Relaxed structures from a DFT study of gaseous ZnEtI; name: ethyliodozinc

They can include metastable forms and fragments. An ion may have rearranged or come apart. Learned potentials proposed many of the starting structures.

The cation of ZnEtI (2 C, 5 H, 1 I and 1 Zn atoms, charge +1, doublet), relaxed in ωB97X-D3(BJ):
9
pbc="F F F"
Zn 0.3 -0.886 1.496
C -0.606 0.541 -0.834
C 0.73 0.124 -0.354
H -1.268 -0.292 -1.082
H -1.103 1.269 -0.19
H -0.422 1.069 -1.793
H 1.396 0.877 0.076
H 1.226 -0.721 -0.838
I -0.253 -1.981 3.52

The anion of ZnEtI (2 C, 5 H, 1 I and 1 Zn atoms, charge -1, doublet), relaxed in ωB97X-D3(BJ):
9
pbc="F F F"
Zn 0.946 -0.334 1.789
C -0.595 0.4 -0.675
C 0.838 0.164 -0.19
H -1.23 -0.464 -0.454
H -1.05 1.257 -0.166
H -0.663 0.596 -1.757
H 1.465 1.042 -0.385
H 1.29 -0.673 -0.741
I -1.001 -1.99 2.579
